Relaxed point defects in SrSnN2 (R-3m)

Each is one defect in a periodic cell, named by the atoms that it adds and removes. Nearby atoms may have rearranged, and its site needn't be the most stable one. Unless it was free, the lattice is the bulk crystal's, which may come from another functional.

One N vacancy (N31Sn16Sr16, charge -1, atomic moments summing to 1.4 μB), loosely relaxed in r2SCAN+rVV10:
63
Lattice="6.7711 -3.9093 -5.7666 0 7.8186 -5.7666 6.7711 3.9093 5.7666" pbc="T T T"
Sr 6.773 3.91 -11.482
N 6.776 1.927 -9.814
N 5.065 4.905 -9.817
N 8.482 4.902 -9.814
Sn 5.066 2.924 -8.583
Sn 8.478 2.924 -8.584
Sn 6.772 5.882 -8.587
Sr 6.773 1.919 -5.821
Sr 5.046 4.914 -5.813
Sr 8.498 4.912 -5.813
Sr 5.083 -1.01 -5.746
Sr 1.665 4.905 -5.738
Sr 11.88 4.905 -5.735
N 3.375 0.011 -4.088
N 10.174 0.011 -4.088
N 1.697 2.912 -4.087
N 5.09 2.94 -4.098
N 8.458 2.94 -4.097
N 11.851 2.912 -4.088
N 6.774 5.858 -4.102
N 5.097 8.809 -4.089
N 8.451 8.809 -4.089
N 6.774 -0.014 -4.033
N 3.372 5.871 -4.037
N 10.174 5.87 -4.04
Sn 5.061 0.986 -2.891
Sn 8.486 0.986 -2.891
Sn 3.381 3.892 -2.889
Sn 6.772 3.914 -2.916
Sn 10.166 3.892 -2.889
Sn 5.095 6.859 -2.89
Sn 8.451 6.858 -2.89
N 4.97 -0.895 -1.683
N 8.574 -0.896 -1.684
N 3.389 1.957 -1.727
N 6.773 1.966 -1.732
N 10.156 1.957 -1.726
N 1.709 4.746 -1.68
N 11.835 4.748 -1.681
N 5.083 4.887 -1.731
N 8.461 4.886 -1.732
N 6.773 7.816 -1.731
N 3.52 7.878 -1.685
N 10.026 7.877 -1.685
Sr 3.359 0.023 0.028
Sr 6.773 -0.011 -0.046
Sr 10.186 0.022 0.029
Sr 1.693 2.899 0.023
Sr 5.082 2.936 -0.023
Sr 8.464 2.936 -0.024
Sr 3.371 5.875 -0.044
Sr 6.773 5.864 -0.025
Sr 10.175 5.875 -0.043
N 6.774 3.912 1.678
Sn 3.42 1.976 2.892
Sn 6.773 1.966 2.87
Sn 10.127 1.976 2.89
Sn 5.085 4.883 2.868
Sn 8.461 4.883 2.868
Sn 6.773 7.78 2.889
N 6.773 5.83 4.049
N 5.106 2.949 4.05
N 8.439 2.949 4.05

One Sn vacancy (N32Sn15Sr16, charge -3, atomic moments summing to 0.7 μB), loosely relaxed in r2SCAN+rVV10:
63
Lattice="6.7711 -3.9093 -5.7666 0 7.8186 -5.7666 6.7711 3.9093 5.7666" pbc="T T T"
N 6.771 1.964 -9.842
N 5.087 4.88 -9.838
N 8.456 4.879 -9.84
Sn 5.086 2.931 -8.625
Sn 8.461 2.93 -8.625
Sn 6.773 5.856 -8.626
N 6.77 3.908 -7.454
Sr 3.402 7.818 -5.764
Sr 6.789 2.011 -5.608
Sr 8.425 4.843 -5.615
Sr 5.136 4.851 -5.613
N 3.355 -0.037 -4.069
N 6.767 -0.028 -4.082
N 10.186 -0.038 -4.059
N 4.916 2.814 -4.107
N 1.671 2.928 -4.056
N 8.602 2.851 -4.105
N 11.895 2.926 -4.059
N 3.372 5.871 -4.094
N 10.177 5.879 -4.086
N 6.791 6.062 -4.106
N 5.071 8.815 -4.057
N 8.478 8.836 -4.07
Sn 5.082 0.987 -2.886
Sn 8.449 1.03 -2.906
Sn 0 3.908 -2.884
Sn 3.44 3.92 -2.865
Sn 10.104 3.897 -2.907
Sn 5.094 6.783 -2.865
Sn 8.462 6.828 -2.885
N 5.065 -1.021 -1.701
N 8.471 -0.999 -1.712
N 6.752 1.754 -1.665
N 3.367 1.936 -1.687
N 10.17 1.945 -1.678
N 1.648 4.889 -1.71
N 11.871 4.886 -1.713
N 4.942 4.963 -1.664
N 8.625 5 -1.665
N 6.777 7.842 -1.691
N 3.356 7.853 -1.711
N 10.188 7.852 -1.702
Sr 5.117 2.971 -0.154
Sr 8.406 2.964 -0.159
Sr 6.754 5.804 -0.162
Sr 6.771 -0.001 -0.002
Sr 10.142 -0.002 -0.007
Sr 11.843 2.947 -0.005
Sr 1.704 2.951 -0.001
Sr 3.386 5.862 -0.002
Sr 10.155 5.862 -0.002
Sr 5.069 8.771 -0.005
Sr 8.47 8.776 0.001
N 6.772 3.908 1.682
Sn 3.385 1.954 2.882
Sn 6.77 1.961 2.855
Sn 10.157 1.953 2.882
Sn 5.081 4.885 2.855
Sn 8.456 4.883 2.855
N 5.088 2.935 4.07
N 8.456 2.935 4.069
N 6.771 5.851 4.071
Sr 6.772 3.907 5.765

One interstitial N atom (N33Sn16Sr16, charge +1, atomic moments summing to 1.5 μB), loosely relaxed in r2SCAN+rVV10:
65
Lattice="6.7711 -3.9093 -5.7666 0 7.8186 -5.7666 6.7711 3.9093 5.7666" pbc="T T T"
N 6.773 1.944 -9.835
N 5.12 4.874 -9.784
N 8.427 4.876 -9.785
N 6.77 3.482 -7.469
N 6.769 4.716 -7.179
Sr 6.771 7.74 -5.798
Sr 6.771 1.873 -5.65
Sr 4.955 4.896 -5.638
Sr 8.585 4.895 -5.639
N 3.376 -0.003 -4.081
N 6.774 0.019 -4.121
N 10.171 -0.003 -4.08
N 1.698 2.925 -4.069
N 5.068 2.921 -4.056
N 8.478 2.921 -4.055
N 11.849 2.925 -4.069
N 3.377 5.869 -4.077
N 10.169 5.868 -4.077
N 5.082 8.771 -4.059
N 8.465 8.771 -4.059
N 6.773 5.847 -4.037
Sn 6.772 -1.749 -3.021
Sn 1.795 6.758 -2.966
Sn 11.747 6.757 -2.966
Sn 3.399 -1.951 -2.882
Sn 10.143 -1.951 -2.882
Sn 5.035 1.004 -2.87
Sn 8.508 1.004 -2.87
Sn 3.375 3.873 -2.867
Sn 6.771 3.905 -2.866
Sn 10.167 3.873 -2.867
Sn 5.097 6.849 -2.873
Sn 8.445 6.849 -2.874
N 5.049 -0.905 -1.753
N 8.489 -0.906 -1.752
N 6.769 1.944 -1.724
N 3.372 1.958 -1.707
N 10.166 1.958 -1.706
N 1.699 4.875 -1.731
N 5.069 4.878 -1.721
N 8.469 4.878 -1.721
N 11.838 4.874 -1.73
N 3.354 7.805 -1.719
N 6.769 7.806 -1.7
N 10.185 7.804 -1.72
Sr 3.376 0.021 -0.018
Sr 10.167 0.02 -0.019
Sr 1.715 2.921 -0.037
Sr 5.095 2.905 0.008
Sr 8.448 2.905 0.008
Sr 11.829 2.92 -0.037
Sr 3.39 5.841 -0.014
Sr 6.771 5.838 0.005
Sr 10.152 5.841 -0.014
Sr 5.093 8.771 -0.034
Sr 8.449 8.771 -0.034
Sr 6.771 11.719 -0.002
N 6.773 3.894 1.705
Sn 6.771 1.947 2.872
Sn 5.089 4.874 2.868
Sn 8.454 4.874 2.868
Sn 6.771 7.808 2.875
N 5.075 2.921 4.053
N 8.463 2.921 4.053
N 6.769 5.856 4.052

One interstitial N atom (N33Sn16Sr16, charge +3), loosely relaxed in r2SCAN+rVV10:
65
Lattice="6.7711 -3.9093 -5.7666 0 7.8186 -5.7666 6.7711 3.9093 5.7666" pbc="T T T"
N 6.771 1.999 -9.78
N 5.132 4.861 -9.787
N 8.416 4.863 -9.788
N 6.77 3.661 -7.397
N 6.77 4.782 -7.049
Sr 6.771 7.731 -5.792
Sr 6.771 1.88 -5.661
Sr 4.887 4.894 -5.583
Sr 8.655 4.891 -5.585
N 6.774 0.05 -4.157
N 3.393 -0.012 -4.056
N 10.155 -0.01 -4.056
N 1.703 2.941 -4.055
N 5.072 2.917 -4.059
N 8.474 2.917 -4.057
N 11.843 2.941 -4.057
N 6.774 5.823 -4.064
N 3.374 5.867 -4.08
N 10.169 5.865 -4.083
N 5.077 8.757 -4.055
N 8.469 8.758 -4.057
Sn 6.772 -1.724 -3.106
Sn 1.834 6.752 -2.996
Sn 11.704 6.751 -2.996
Sn 5.045 1.021 -2.89
Sn 8.498 1.02 -2.889
Sn 3.382 3.863 -2.859
Sn 6.77 3.906 -2.874
Sn 10.162 3.863 -2.86
Sn 5.11 6.84 -2.871
Sn 8.433 6.84 -2.872
Sn 3.384 9.766 -2.891
Sn 10.159 9.764 -2.891
N 5.085 -0.989 -1.774
N 8.454 -0.988 -1.772
N 3.386 1.946 -1.704
N 6.769 1.92 -1.737
N 10.152 1.947 -1.704
N 1.682 4.91 -1.727
N 5.068 4.874 -1.729
N 8.47 4.873 -1.73
N 11.855 4.911 -1.726
N 3.353 7.797 -1.728
N 6.77 7.794 -1.709
N 10.186 7.798 -1.727
Sr 1.726 2.926 -0.057
Sr 11.818 2.925 -0.057
Sr 3.385 0.015 -0.037
Sr 10.158 0.015 -0.038
Sr 5.1 2.9 0.015
Sr 8.443 2.901 0.015
Sr 3.398 5.834 -0.005
Sr 6.772 5.834 0.016
Sr 10.142 5.834 -0.004
Sr 5.113 8.77 -0.038
Sr 8.429 8.77 -0.037
N 6.773 3.894 1.711
Sn 6.771 1.947 2.865
Sn 5.09 4.873 2.871
Sn 8.454 4.872 2.87
Sn 6.77 7.804 2.886
N 5.065 2.91 4.048
N 8.474 2.909 4.048
N 6.77 5.864 4.054
Sr 6.772 3.9 5.718

One interstitial N atom (N33Sn16Sr16, charge -3), loosely relaxed in r2SCAN+rVV10:
65
Lattice="6.7711 -3.9093 -5.7666 0 7.8186 -5.7666 6.7711 3.9093 5.7666" pbc="T T T"
N 6.722 1.918 -9.826
N 5.018 4.863 -9.825
N 8.115 4.698 -9.727
Sn 5.069 2.926 -8.631
Sn 8.41 2.926 -8.637
Sn 6.736 5.832 -8.636
N 6.692 3.862 -7.351
Sr 6.791 1.925 -5.75
Sr 8.464 4.893 -5.806
Sr 3.385 7.717 -5.771
Sr 5.114 -0.982 -5.749
Sr 8.409 -0.937 -5.747
Sr 3.385 1.955 -5.747
Sr 1.706 4.914 -5.748
Sr 5.064 4.912 -5.749
N 3.387 -0.044 -4.12
N 1.656 2.953 -4.114
N 5.116 2.952 -4.114
N 8.457 2.992 -4.058
N 11.856 2.99 -4.056
N 6.819 5.825 -4.059
N 10.157 5.863 -4.052
N 8.522 8.774 -4.057
N 6.753 0.01 -4.022
N 10.153 0.394 -3.977
N 3.386 5.839 -4.021
N 5.427 8.602 -3.946
Sn 5.075 0.981 -2.909
Sn 8.48 1.02 -2.871
Sn 11.828 1.021 -2.871
Sn 3.383 3.909 -2.907
Sn 6.787 3.916 -2.908
Sn 10.156 3.918 -2.864
Sn 13.528 3.917 -2.905
Sn 5.129 6.829 -2.87
Sn 8.471 6.835 -2.863
Sn 6.808 9.742 -2.869
N 3.384 1.957 -1.935
N 5.086 -0.99 -1.737
N 8.475 -0.983 -1.736
N 6.781 1.955 -1.736
N 1.685 4.9 -1.736
N 5.082 4.902 -1.737
N 8.469 4.888 -1.68
N 11.842 4.888 -1.68
N 3.382 7.843 -1.743
N 10.156 7.81 -1.684
N 10.156 2.04 -1.588
N 6.852 7.771 -1.58
Sr 6.782 -0.006 -0.023
Sr 10.153 -0.009 -0.043
Sr 8.431 2.928 0.018
Sr 5.145 2.981 0.009
Sr 6.752 5.837 0.017
Sr 3.385 5.899 -0.029
Sr 5.078 8.798 -0.039
N 3.398 1.925 0.765
N 6.79 3.92 1.745
Sn 3.391 1.939 2.76
Sn 10.157 1.937 2.854
Sn 8.464 4.891 2.86
N 5.058 2.925 4.03
N 8.452 2.921 4.03
N 6.76 5.865 4.031
Sr 6.75 3.899 5.74

One interstitial N atom (N33Sn16Sr16, charge +2, atomic moments summing to 0.7 μB), loosely relaxed in r2SCAN+rVV10:
65
Lattice="6.7711 -3.9093 -5.7666 0 7.8186 -5.7666 6.7711 3.9093 5.7666" pbc="T T T"
N 6.773 1.99 -9.793
N 5.126 4.86 -9.795
N 8.423 4.861 -9.794
N 6.767 3.625 -7.33
N 6.77 4.831 -7.178
Sr 6.771 7.718 -5.807
Sr 6.77 1.852 -5.653
Sr 4.944 4.886 -5.601
Sr 8.595 4.884 -5.601
N 3.384 -0.007 -4.076
N 6.774 0.023 -4.136
N 10.165 -0.007 -4.075
N 1.698 2.938 -4.06
N 11.85 2.938 -4.058
N 3.376 5.86 -4.08
N 10.17 5.86 -4.081
N 5.082 8.76 -4.061
N 8.466 8.761 -4.06
N 5.071 2.91 -4.047
N 8.476 2.909 -4.047
N 6.773 5.84 -4.035
Sn 6.771 -1.751 -3.104
Sn 1.819 6.755 -2.99
Sn 11.722 6.756 -2.99
Sn 3.389 -1.954 -2.886
Sn 5.037 1.001 -2.877
Sn 8.506 1.001 -2.877
Sn 3.379 3.87 -2.863
Sn 6.772 3.897 -2.86
Sn 10.162 3.87 -2.863
Sn 5.105 6.846 -2.875
Sn 8.437 6.844 -2.875
N 5.053 -0.955 -1.765
N 8.484 -0.956 -1.764
N 6.769 1.918 -1.728
N 3.377 1.953 -1.707
N 10.161 1.953 -1.706
N 1.686 4.903 -1.724
N 5.063 4.872 -1.722
N 8.474 4.872 -1.721
N 11.851 4.903 -1.725
N 3.34 7.805 -1.727
N 6.769 7.799 -1.7
N 10.198 7.805 -1.728
Sr 3.381 0.018 -0.028
Sr 10.162 0.018 -0.028
Sr 1.723 2.919 -0.048
Sr 5.1 2.9 0.011
Sr 8.443 2.901 0.012
Sr 11.82 2.919 -0.048
Sr 3.393 5.846 -0.009
Sr 6.771 5.83 0.007
Sr 10.15 5.846 -0.009
Sr 5.101 8.769 -0.038
Sr 8.442 8.77 -0.038
N 6.774 3.897 1.707
Sn 6.771 1.944 2.865
Sn 3.384 1.956 2.881
Sn 5.086 4.87 2.867
Sn 8.457 4.87 2.867
Sn 6.772 7.812 2.881
N 8.464 2.915 4.049
N 6.768 5.864 4.049
N 5.073 2.915 4.05
Sr 6.772 3.9 5.73

One interstitial N atom (N33Sn16Sr16, charge -2, atomic moments summing to 0.7 μB), loosely relaxed in r2SCAN+rVV10:
65
Lattice="6.7711 -3.9093 -5.7666 0 7.8186 -5.7666 6.7711 3.9093 5.7666" pbc="T T T"
N 6.731 1.927 -9.818
N 8.058 4.748 -9.838
N 4.996 4.876 -9.826
Sn 8.401 2.977 -8.691
Sn 6.699 5.823 -8.681
Sn 6.772 0.009 -8.645
Sn 5.065 2.933 -8.634
Sn 10.112 5.933 -8.49
N 6.713 3.881 -7.391
Sr 3.375 7.684 -5.862
Sr 5.131 -0.975 -5.761
Sr 6.8 1.908 -5.772
Sr 1.685 4.894 -5.75
Sr 8.441 4.88 -5.754
Sr 11.853 4.884 -5.757
Sr 5.069 4.889 -5.746
N 3.382 -0.012 -4.094
N 1.672 2.945 -4.097
N 5.09 2.942 -4.097
N 8.445 2.997 -4.06
N 11.855 2.985 -4.054
N 6.8 5.832 -4.054
N 10.15 5.869 -4.055
N 5.536 8.585 -4.113
N 8.517 8.79 -4.06
N 6.774 0.009 -4.049
N 10.125 0.364 -4.05
N 3.373 5.87 -4.043
Sn 5.071 0.995 -2.918
Sn 11.806 1.045 -2.911
Sn 8.477 1.062 -2.915
Sn 3.372 3.92 -2.889
Sn 6.766 3.925 -2.896
Sn 10.151 3.93 -2.868
Sn 8.454 6.849 -2.874
Sn 5.114 6.866 -2.92
Sn 6.805 9.748 -2.907
N 5.088 -1.001 -1.755
N 3.384 1.956 -1.825
N 8.479 -0.978 -1.724
N 6.775 1.97 -1.74
N 1.688 4.877 -1.722
N 5.07 4.906 -1.738
N 8.458 4.897 -1.687
N 11.836 4.896 -1.688
N 10.144 7.82 -1.68
N 3.377 7.873 -1.729
N 10.151 2.027 -1.63
N 6.804 7.798 -1.63
Sr 6.832 -0.039 -0.132
Sr 3.375 5.916 -0.079
Sr 10.151 0.026 0.016
Sr 5.109 2.945 0.023
Sr 8.438 2.936 0.016
Sr 6.747 5.847 0
Sr 10.152 5.864 0.004
Sr 1.826 2.842 0.141
N 3.649 1.644 1.173
N 6.765 3.933 1.724
Sn 10.143 1.94 2.851
Sn 8.451 4.911 2.862
N 5.04 2.927 4.036
N 8.426 2.914 4.015
N 6.778 5.883 4.047
Sr 6.71 3.886 5.683

One interstitial Sr atom (N32Sn16Sr17, charge +2), loosely relaxed in r2SCAN+rVV10:
65
Lattice="6.7711 -3.9093 -5.7666 0 7.8186 -5.7666 6.7711 3.9093 5.7666" pbc="T T T"
Sr 6.775 3.911 -11.497
N 6.756 1.964 -9.803
N 5.08 4.869 -9.802
N 8.441 4.873 -9.774
Sn 6.747 0.043 -8.621
Sn 5.078 2.932 -8.621
Sn 8.416 2.932 -8.62
Sn 3.409 5.821 -8.62
Sn 6.748 5.821 -8.62
Sn 9.961 5.752 -8.444
N 6.753 3.899 -7.436
Sr 5.079 -0.975 -5.733
Sr 8.453 -0.975 -5.734
Sr 3.38 1.952 -5.741
Sr 6.777 1.952 -5.739
Sr 10.15 1.962 -5.734
Sr 1.695 4.885 -5.733
Sr 5.078 4.892 -5.739
Sr 8.462 4.885 -5.733
Sr 11.849 4.881 -5.733
Sr 3.382 7.808 -5.735
Sr 6.775 7.808 -5.735
Sr 10.153 7.82 -5.732
N 3.387 -0.047 -4.069
N 6.771 -0.047 -4.068
N 1.655 2.956 -4.069
N 8.505 2.956 -4.068
N 3.345 5.882 -4.066
N 6.814 5.882 -4.065
N 9.979 0.104 -3.975
N 11.85 2.96 -4.008
N 10.173 5.872 -4.036
N 5.08 8.583 -3.984
N 8.491 8.781 -4.007
N 5.079 2.93 -3.897
Sn 5.078 0.754 -3.027
Sn 3.192 4.018 -3.023
Sn 6.963 4.016 -3.023
Sn 10.182 3.952 -2.853
Sn 8.512 6.841 -2.853
Sn 1.693 0.977 -2.847
Sn 8.463 0.978 -2.847
Sn 5.078 6.837 -2.848
Sn 11.849 1.204 -2.678
Sn 6.968 9.66 -2.679
N 5.078 -1.006 -1.7
N 3.209 1.852 -1.725
N 6.944 1.852 -1.725
N 1.665 4.901 -1.701
N 8.489 4.9 -1.7
N 11.85 4.906 -1.67
N 5.076 5.09 -1.715
N 10.173 7.81 -1.67
N 8.421 -1.006 -1.632
N 10.158 2.005 -1.633
N 3.339 7.797 -1.636
N 6.814 7.797 -1.635
Sr 5.078 2.929 -1.214
Sr 8.474 2.934 0.033
Sr 6.778 5.871 0.032
Sr 5.079 2.933 1.294
N 6.95 4.013 1.792
N 5.077 2.932 3.957
N 8.504 2.904 4.134
N 6.768 5.914 4.133

One interstitial Sn atom (N32Sn17Sr16, charge +4), loosely relaxed in r2SCAN+rVV10:
65
Lattice="6.7711 -3.9093 -5.7666 0 7.8186 -5.7666 6.7711 3.9093 5.7666" pbc="T T T"
N 6.765 1.957 -9.841
N 8.385 4.842 -9.833
N 5.079 4.878 -9.844
Sn 6.802 0.09 -8.651
Sn 8.399 2.854 -8.654
Sn 3.489 5.847 -8.655
Sn 6.673 5.847 -8.656
Sn 5.078 2.932 -8.644
Sn 9.708 5.604 -8.448
N 6.769 3.91 -7.486
Sr 6.775 -3.906 -5.762
Sr 6.771 1.956 -5.783
Sr 5.079 4.886 -5.784
Sr 11.847 4.878 -5.758
Sr 5.08 -0.923 -5.68
Sr 1.739 4.859 -5.675
Sr 8.418 4.859 -5.683
N 3.356 -0.021 -4.068
N 6.804 -0.019 -4.069
N 10.177 0.012 -4.131
N 1.663 2.915 -4.07
N 8.495 2.916 -4.069
N 11.847 3.03 -4.066
N 3.384 5.895 -4.069
N 6.775 5.895 -4.068
N 10.162 5.868 -4.075
N 8.545 8.748 -4.066
N 5.072 8.779 -4.144
N 5.079 2.931 -4.048
Sn 5.078 0.934 -2.962
Sn 3.346 3.929 -2.962
Sn 6.809 3.929 -2.961
Sn 1.72 0.999 -2.899
Sn 8.433 0.999 -2.896
Sn 10.123 4.004 -2.885
Sn 5.077 6.801 -2.9
Sn 8.529 6.759 -2.886
Sn 11.843 1.495 -2.694
Sn 7.234 9.5 -2.671
N 3.329 1.923 -1.777
N 6.823 1.923 -1.777
N 5.076 4.951 -1.778
N 5.079 -0.967 -1.727
N 8.39 -0.97 -1.68
N 10.112 2.016 -1.678
N 1.698 4.881 -1.725
N 8.456 4.881 -1.722
N 11.848 4.89 -1.716
N 6.799 7.748 -1.674
N 3.353 7.752 -1.679
N 10.156 7.819 -1.719
Sr 5.076 2.933 -0.581
Sr 3.382 0.012 -0.013
Sr 6.771 0.012 -0.01
Sr 10.15 0.004 0.005
Sr 1.709 2.929 -0.003
Sr 8.45 2.928 -0.003
Sr 3.396 5.859 -0.012
Sr 6.757 5.859 -0.011
Sr 10.157 5.864 -0.015
N 6.77 3.927 1.629
Sn 5.093 2.916 2.174
N 8.535 2.938 4.09
N 6.809 5.922 4.087
N 5.072 2.925 4.189

One interstitial Sn atom (N32Sn17Sr16, charge +2), loosely relaxed in r2SCAN+rVV10:
65
Lattice="6.7711 -3.9093 -5.7666 0 7.8186 -5.7666 6.7711 3.9093 5.7666" pbc="T T T"
N 6.761 1.961 -9.851
N 5.147 4.882 -9.865
N 8.359 4.895 -9.851
Sn 5.101 2.919 -8.665
Sn 8.421 2.951 -8.644
N 6.757 3.915 -7.484
Sr 8.404 -0.958 -5.783
Sr 6.738 1.973 -5.786
Sr 10.11 1.995 -5.785
Sr 5.079 4.904 -5.791
Sr 8.432 4.899 -5.79
Sr 1.779 4.836 -5.492
N 4.78 8.838 -4.184
N 3.361 -0.015 -4.067
N 6.73 0.028 -4.09
N 10.101 0.034 -4.087
N 5.044 2.954 -4.065
N 8.42 2.954 -4.089
N 11.791 3.017 -4.085
N 10.197 5.804 -4.102
N 6.773 5.89 -4.068
N 8.705 8.658 -4.118
N 1.669 2.898 -4.043
N 3.4 5.901 -4.042
Sn 3.639 -1.945 -2.918
Sn 6.75 -1.938 -2.904
Sn 9.85 -1.935 -2.879
Sn 5.068 0.992 -2.922
Sn 8.385 1.022 -2.905
Sn 11.678 1.237 -2.877
Sn 3.36 3.924 -2.9
Sn 6.754 3.91 -2.922
Sn 10.131 3.918 -2.903
Sn 13.507 3.937 -2.876
Sn 8.585 6.607 -2.921
Sn 5.038 6.83 -2.9
Sn 7.703 9.231 -2.472
N 3.32 1.952 -1.756
N 5.047 4.946 -1.756
N 5.137 -0.954 -1.724
N 8.346 -0.938 -1.705
N 11.542 -0.808 -1.687
N 6.727 1.978 -1.719
N 10.065 2.036 -1.703
N 8.473 4.822 -1.72
N 1.669 4.9 -1.737
N 11.835 4.893 -1.72
N 10.166 7.809 -1.72
N 3.354 7.865 -1.729
N 1.96 -1 -1.611
N 6.907 7.594 -1.613
Sr 4.946 3.009 -0.302
Sr 5.091 8.818 -0.077
Sr 3.361 0.02 -0.016
Sr 10.133 0.013 -0.011
Sr 6.736 0.055 0.041
Sr 8.401 2.935 0.037
Sr 11.82 2.955 -0.012
Sr 6.741 5.874 -0.016
Sr 10.143 5.853 -0.02
N 6.605 4.152 1.581
Sn 5.794 2.526 2.447
Sn 8.453 4.927 2.864
N 6.711 5.868 4.038
Sr 6.755 3.884 5.686

One interstitial Sn atom (N32Sn17Sr16, charge +3, atomic moments summing to 0.8 μB), loosely relaxed in r2SCAN+rVV10:
65
Lattice="6.7711 -3.9093 -5.7666 0 7.8186 -5.7666 6.7711 3.9093 5.7666" pbc="T T T"
N 6.76 1.961 -9.831
N 5.109 4.883 -9.845
N 8.36 4.87 -9.828
Sn 6.718 5.856 -8.658
Sn 6.767 0.062 -8.642
Sn 5.089 2.926 -8.649
Sn 8.407 2.904 -8.643
Sn 9.797 5.733 -8.553
N 6.757 3.915 -7.474
Sr 10.146 1.943 -5.753
Sr 6.755 1.963 -5.789
Sr 5.075 4.897 -5.784
Sr 8.466 -0.965 -5.748
Sr 5.071 -0.941 -5.733
Sr 8.431 4.873 -5.74
Sr 1.743 4.859 -5.602
N 4.837 8.705 -4.154
N 3.367 -0.019 -4.07
N 6.791 0.01 -4.071
N 1.664 2.928 -4.065
N 5.066 2.939 -4.054
N 8.464 2.911 -4.072
N 11.812 3.03 -4.069
N 10.173 5.837 -4.077
N 3.375 5.889 -4.064
N 6.78 5.885 -4.068
N 8.631 8.703 -4.101
Sn 3.563 -1.964 -2.899
Sn 5.062 0.959 -2.95
Sn 3.337 3.937 -2.949
Sn 6.779 3.93 -2.95
Sn 10.139 3.955 -2.891
Sn 8.56 6.692 -2.9
Sn 5.035 6.82 -2.914
Sn 8.382 1.026 -2.842
Sn 11.789 1.363 -2.793
Sn 7.46 9.375 -2.593
N 3.31 1.937 -1.782
N 5.056 4.961 -1.78
N 5.105 -0.957 -1.729
N 8.37 -0.944 -1.702
N 6.775 1.951 -1.732
N 10.086 2.014 -1.702
N 1.687 4.887 -1.719
N 8.465 4.852 -1.728
N 11.836 4.895 -1.708
N 6.841 7.697 -1.658
N 3.336 7.798 -1.695
N 10.159 7.816 -1.72
N 11.703 -0.91 -1.572
Sr 4.999 2.974 -0.504
Sr 6.743 5.903 -0.053
Sr 3.337 0.007 -0.049
Sr 6.735 0.029 0.035
Sr 10.14 0.009 -0.006
Sr 8.419 2.951 0.033
Sr 10.147 5.863 -0.015
Sr 5.07 8.805 -0.03
N 6.726 4.176 1.616
N 3.616 3.773 1.669
Sn 5.446 2.724 2.253
Sn 8.458 4.936 2.851
N 8.604 2.928 4.112
N 6.763 5.916 4.077
Sr 6.753 3.904 5.732

N in place of one Sr atom (N33Sn16Sr15, charge +1), loosely relaxed in r2SCAN+rVV10:
64
Lattice="6.7711 -3.9093 -5.7666 0 7.8186 -5.7666 6.7711 3.9093 5.7666" pbc="T T T"
N 6.444 4.094 -11.186
N 5.662 4.539 -10.479
N 6.76 1.912 -9.685
N 8.499 4.927 -9.682
Sn 8.459 2.939 -8.623
Sn 5.089 2.73 -8.504
N 6.709 3.95 -7.512
Sr 6.807 1.934 -5.721
Sr 3.341 1.982 -5.728
Sr 5.047 4.912 -5.737
Sr 8.501 4.874 -5.722
Sr 1.589 5.04 -5.731
N 3.423 -0.037 -4.107
N 10.126 -0.006 -4.064
N 5.082 2.928 -4.08
N 8.472 2.934 -4.055
N 1.701 2.961 -4.084
N 11.844 2.969 -4.064
N 3.366 5.885 -4.054
N 6.782 5.873 -4.078
N 5.061 8.786 -4.084
N 8.525 8.793 -4.108
N 6.779 -0.053 -4.049
N 10.208 5.894 -4.049
Sn 5.069 0.975 -2.908
Sn 8.492 1.001 -2.887
Sn 0.035 3.878 -2.889
Sn 3.379 3.913 -2.88
Sn 6.76 3.92 -2.89
Sn 10.158 3.882 -2.888
Sn 5.079 6.856 -2.879
Sn 8.464 6.862 -2.905
Sn 3.436 9.767 -2.888
Sn 6.958 -1.857 -2.738
N 5.073 -1.04 -1.817
N 10.207 7.865 -1.809
N 3.373 1.923 -1.733
N 6.768 1.943 -1.734
N 10.166 1.955 -1.705
N 1.71 4.862 -1.669
N 5.087 4.889 -1.728
N 8.475 4.902 -1.737
N 3.418 7.827 -1.668
N 6.797 7.855 -1.731
N 8.487 -0.929 -1.606
N 11.827 4.852 -1.605
Sr 10.18 -0.021 -0.087
Sr 11.883 2.922 -0.08
Sr 3.2 0.021 0.032
Sr 6.727 0.031 0.035
Sr 1.623 2.807 -0.006
Sr 5.048 2.932 -0.024
Sr 8.457 2.943 -0.027
Sr 3.409 5.857 0
Sr 6.764 5.899 -0.022
Sr 5.155 8.927 -0.008
N 6.769 3.917 1.662
Sn 6.744 2.006 2.889
Sn 10.004 2.048 2.944
Sn 5.097 4.881 2.871
Sn 8.413 4.893 2.889
N 5.065 2.944 3.976
N 8.441 2.952 4.004
N 6.761 5.879 3.978
